Relaxed structures: La3Pd

Films of La3Pd with (100) faces were cut to different thicknesses. Each has the bulk's composition, and bare surfaces. The in-plane lattice was held at the bulk's, and all atoms relaxed.

La3Pd (Pnma), relaxed in PBEsol:
{"group": "Pnma", "cell": {"a": 7.232, "b": 10.181, "c": 6.553}, "sites": [["La", "4c", 0.0252, 0.25, 0.1455], ["La", "8d", 0.1764, 0.0585, 0.6627], ["Pd", "4c", 0.1203, 0.75, 0.415]]}

La3Pd (Pnma), relaxed in r2SCAN+SOC:
{"group": "Pnma", "cell": {"a": 7.339, "b": 10.386, "c": 6.774}, "sites": [["La", "4c", 0.0225, 0.25, 0.1464], ["La", "8d", 0.1693, 0.061, 0.6715], ["Pd", "4c", 0.1242, 0.75, 0.4225]]}

The (100) surface of La3Pd (Pnma), 3.6 Å film, relaxed in r2SCAN:
8
Lattice="10.3877 0 0 0 6.7743 0 0 0 16.2526" pbc="T T F"
La 7.791 4.364 6.533
La 5.782 1.043 7.506
La 9.799 1.043 7.506
Pd 2.597 6.327 7.52
Pd 7.791 2.939 8.733
La 0.589 4.43 8.747
La 4.605 4.43 8.747
La 2.597 0.977 9.72

The (100) surface of La3Pd (Pnma), 3.6 Å film, relaxed in PBEsol:
8
Lattice="10.1812 0 0 0 6.5533 0 0 0 16.2526" pbc="T T F"
La 7.636 4.242 6.588
La 5.638 1.008 7.495
La 9.634 1.008 7.495
Pd 2.545 6.102 7.48
Pd 7.636 2.826 8.772
La 0.547 4.285 8.757
La 4.543 4.285 8.757
La 2.545 0.965 9.664

The (100) surface of La3Pd (Pnma), 3.6 Å film, relaxed in r2SCAN+SOC:
8
Lattice="10.3867 0 0 0 6.7743 0 0 0 16.2526" pbc="T T F"
La 7.79 4.367 6.529
La 5.78 1.042 7.505
La 9.8 1.042 7.505
Pd 2.597 6.326 7.524
Pd 7.79 2.939 8.728
La 0.587 4.429 8.747
La 4.606 4.429 8.747
La 2.597 0.98 9.724

The (100) surface of La3Pd (Pnma), 7.2 Å film, relaxed in r2SCAN:
16
Lattice="10.3877 0 0 0 6.7743 0 0 0 19.869" pbc="T T F"
La 7.791 4.454 6.707
La 5.558 1.025 7.549
La 10.024 1.025 7.549
Pd 2.597 6.494 7.475
Pd 7.791 2.622 8.8
La 0.72 4.561 8.799
La 4.474 4.561 8.799
La 7.791 5.722 9.903
La 2.597 1.053 9.966
La 5.913 2.214 11.07
La 9.668 2.214 11.07
Pd 2.597 4.152 11.069
La 0.364 5.75 12.32
La 4.83 5.75 12.32
Pd 7.791 0.28 12.394
La 2.597 2.32 13.162

The (100) surface of La3Pd (Pnma), 7.2 Å film, relaxed in PBEsol:
16
Lattice="10.1812 0 0 0 6.5533 0 0 0 19.869" pbc="T T F"
La 7.636 4.328 6.742
Pd 2.545 6.308 7.484
La 5.447 1.008 7.582
La 9.825 1.008 7.582
La 0.681 4.389 8.773
La 4.409 4.389 8.773
Pd 7.636 2.538 8.858
La 7.636 5.536 9.915
La 2.545 1.017 9.954
Pd 2.545 4.015 11.011
La 5.772 2.164 11.096
La 9.5 2.164 11.096
La 0.357 5.545 12.287
La 4.734 5.545 12.287
Pd 7.636 0.246 12.385
La 2.545 2.225 13.127

The (100) surface of La3Pd (Pnma), 7.2 Å film, relaxed in r2SCAN+SOC:
16
Lattice="10.3867 0 0 0 6.7743 0 0 0 19.869" pbc="T T F"
La 7.79 4.456 6.705
La 5.56 1.025 7.548
La 10.02 1.025 7.548
Pd 2.597 6.496 7.472
Pd 7.79 2.624 8.802
La 0.721 4.561 8.798
La 4.473 4.561 8.798
La 7.79 5.722 9.905
La 2.597 1.052 9.964
La 5.914 2.213 11.071
La 9.666 2.213 11.071
Pd 2.597 4.15 11.067
La 0.367 5.749 12.321
La 4.826 5.749 12.321
Pd 7.79 0.279 12.397
La 2.597 2.318 13.164

The (100) surface of La3Pd (Pnma), 10.8 Å film, relaxed in r2SCAN:
24
Lattice="10.3877 0 0 0 6.7743 0 0 0 23.4853" pbc="T T F"
La 7.791 4.509 6.715
Pd 2.597 6.445 7.387
La 5.664 1.017 7.518
La 9.917 1.017 7.518
La 0.708 4.569 8.7
La 4.486 4.569 8.7
Pd 7.791 2.686 8.822
La 2.597 1.017 9.847
La 7.791 5.754 9.994
Pd 2.597 3.899 10.872
La 5.829 2.196 11.022
La 9.752 2.196 11.022
La 0.635 5.583 12.463
La 4.559 5.583 12.463
Pd 7.791 0.512 12.613
La 2.597 2.367 13.491
La 7.791 4.404 13.638
Pd 2.597 6.073 14.664
La 5.902 1.182 14.785
La 9.68 1.182 14.785
La 0.47 4.404 15.968
La 4.724 4.404 15.968
Pd 7.791 3.058 16.098
La 2.597 1.122 16.77

The (100) surface of La3Pd (Pnma), 10.8 Å film, relaxed in PBEsol:
24
Lattice="10.1812 0 0 0 6.5533 0 0 0 23.4853" pbc="T T F"
La 7.636 4.361 6.779
Pd 2.545 6.26 7.436
La 5.538 0.971 7.588
La 9.734 0.971 7.588
La 0.676 4.347 8.703
La 4.415 4.347 8.703
Pd 7.636 2.574 8.899
La 2.545 0.951 9.882
La 7.636 5.587 10.035
Pd 2.545 3.817 10.886
La 5.673 2.193 11.077
La 9.599 2.193 11.077
La 0.583 5.47 12.409
La 4.508 5.47 12.409
Pd 7.636 0.54 12.6
La 2.545 2.311 13.451
La 7.636 4.228 13.604
Pd 2.545 5.85 14.586
La 5.767 1.07 14.782
La 9.505 1.07 14.782
La 0.447 4.248 15.898
La 4.644 4.248 15.898
Pd 7.636 2.983 16.05
La 2.545 1.085 16.706

The (100) surface of La3Pd (Pnma), 10.8 Å film, relaxed in r2SCAN+SOC:
24
Lattice="10.3867 0 0 0 6.7743 0 0 0 23.4853" pbc="T T F"
La 7.79 4.51 6.714
Pd 2.597 6.445 7.383
La 5.665 1.017 7.515
La 9.915 1.017 7.515
La 0.707 4.57 8.699
La 4.486 4.57 8.699
Pd 7.79 2.687 8.822
La 2.597 1.016 9.843
La 7.79 5.753 9.996
Pd 2.597 3.899 10.869
La 5.83 2.195 11.024
La 9.75 2.195 11.024
La 0.636 5.582 12.461
La 4.557 5.582 12.461
Pd 7.79 0.511 12.616
La 2.597 2.366 13.49
La 7.79 4.403 13.642
Pd 2.597 6.074 14.663
La 5.9 1.183 14.786
La 9.68 1.183 14.786
La 0.472 4.404 15.971
La 4.721 4.404 15.971
Pd 7.79 3.058 16.102
La 2.597 1.123 16.772
